Relaxed crystal structures

Nb7Ga (Im-3m), relaxed in PBE:
{"group": "Im-3m", "cell": {"a": 6.578}, "sites": [["Ga", "2a", 0, 0, 0], ["Nb", "6b", 0, 0.5, 0.5], ["Nb", "8c", 0.25, 0.25, 0.25]]}

Ti4Nb3Ga (Im-3m), relaxed in PBE:
{"group": "Im-3m", "cell": {"a": 6.481}, "sites": [["Ga", "2a", 0, 0, 0], ["Nb", "6b", 0, 0.5, 0.5], ["Ti", "8c", 0.25, 0.25, 0.25]]}

Ti4Nb3Ga (P4/mmm), relaxed in PBE:
{"group": "P4/mmm", "cell": {"a": 4.552, "c": 6.565}, "sites": [["Ga", "1a", 0, 0, 0], ["Nb", "1c", 0.5, 0.5, 0], ["Nb", "1b", 0, 0, 0.5], ["Nb", "1d", 0.5, 0.5, 0.5], ["Ti", "4i", 0, 0.5, 0.2512]]}

TiNb2Ga (P42/mmc), relaxed in PBE:
{"group": "P4_2/mmc", "cell": {"a": 5.118, "c": 5.212}, "sites": [["Ti", "2e", 0, 0, 0.25], ["Ga", "2c", 0, 0.5, 0], ["Nb", "4k", 0.2457, 0.5, 0.5]]}

Nb2VGa (P42/mmc), relaxed in PBE:
{"group": "P4_2/mmc", "cell": {"a": 5.065, "c": 5.088}, "sites": [["V", "2e", 0, 0, 0.25], ["Ga", "2c", 0, 0.5, 0], ["Nb", "4k", 0.2451, 0.5, 0.5]]}

Ti5Nb4Ga (R-3m), relaxed in PBE:
{"group": "R-3m", "cell": {"a": 4.602, "c": 28.02}, "sites": [["Ga", "3a", 0, 0, 0], ["Ti", "6c", 0, 0, 0.0991], ["Nb", "6c", 0, 0, 0.1973], ["Ti", "6c", 0, 0, 0.2989], ["Nb", "6c", 0, 0, 0.3982], ["Ti", "3b", 0, 0, 0.5]]}

Ti2Nb7Ga (P4/mmm), relaxed in PBE:
{"group": "P4/mmm", "cell": {"a": 3.31, "c": 16.063}, "sites": [["Ga", "1a", 0, 0, 0], ["Ti", "2h", 0.5, 0.5, 0.0948], ["Nb", "2g", 0, 0, 0.192], ["Nb", "2h", 0.5, 0.5, 0.2919], ["Nb", "2g", 0, 0, 0.3975], ["Nb", "1d", 0.5, 0.5, 0.5]]}

Ti5Nb4Ga (P4/mmm), relaxed in PBE:
{"group": "P4/mmm", "cell": {"a": 3.293, "c": 15.859}, "sites": [["Ga", "1a", 0, 0, 0], ["Ti", "2h", 0.5, 0.5, 0.0965], ["Nb", "2g", 0, 0, 0.1945], ["Ti", "2h", 0.5, 0.5, 0.2946], ["Nb", "2g", 0, 0, 0.3995], ["Ti", "1d", 0.5, 0.5, 0.5]]}

Zr2Nb7Ga (P4/mmm), relaxed in PBE:
{"group": "P4/mmm", "cell": {"a": 3.366, "c": 16.583}, "sites": [["Ga", "1a", 0, 0, 0], ["Zr", "2h", 0.5, 0.5, 0.1019], ["Nb", "2g", 0, 0, 0.2088], ["Nb", "2h", 0.5, 0.5, 0.3017], ["Nb", "2g", 0, 0, 0.4028], ["Nb", "1d", 0.5, 0.5, 0.5]]}

Zr2Nb5Ga (P4/mmm), relaxed in PBE:
{"group": "P4/mmm", "cell": {"a": 3.371, "c": 13.322}, "sites": [["Ga", "1a", 0, 0, 0], ["Zr", "2h", 0.5, 0.5, 0.1258], ["Nb", "2g", 0, 0, 0.2599], ["Nb", "2h", 0.5, 0.5, 0.3762], ["Nb", "1b", 0, 0, 0.5]]}

Zr3Nb6Ga (P4/mmm), relaxed in PBE:
{"group": "P4/mmm", "cell": {"a": 3.369, "c": 17.001}, "sites": [["Ga", "1a", 0, 0, 0], ["Zr", "2h", 0.5, 0.5, 0.0991], ["Nb", "2g", 0, 0, 0.2054], ["Nb", "2h", 0.5, 0.5, 0.2976], ["Nb", "2g", 0, 0, 0.3907], ["Zr", "1d", 0.5, 0.5, 0.5]]}

Zr3Nb6Ga (P4mm), relaxed in PBE:
{"group": "P4mm", "cell": {"a": 3.352, "c": 17.201}, "sites": [["Ga", "1a", 0, 0, 0], ["Zr", "1b", 0.5, 0.5, 0.0996], ["Zr", "1a", 0, 0, 0.2188], ["Nb", "1b", 0.5, 0.5, 0.3269], ["Nb", "1a", 0, 0, 0.4173], ["Nb", "1b", 0.5, 0.5, 0.513], ["Nb", "1a", 0, 0, 0.6084], ["Nb", "1b", 0.5, 0.5, 0.7051], ["Nb", "1a", 0, 0, 0.796], ["Zr", "1b", 0.5, 0.5, 0.9006]]}

Zr4Nb5Ga (P4mm), relaxed in PBE:
{"group": "P4mm", "cell": {"a": 3.354, "c": 17.636}, "sites": [["Ga", "1a", 0, 0, 0], ["Zr", "1b", 0.5, 0.5, 0.0974], ["Zr", "1a", 0, 0, 0.2139], ["Zr", "1b", 0.5, 0.5, 0.3337], ["Nb", "1a", 0, 0, 0.4384], ["Nb", "1b", 0.5, 0.5, 0.5256], ["Nb", "1a", 0, 0, 0.6194], ["Nb", "1b", 0.5, 0.5, 0.714], ["Nb", "1a", 0, 0, 0.8016], ["Zr", "1b", 0.5, 0.5, 0.9033]]}
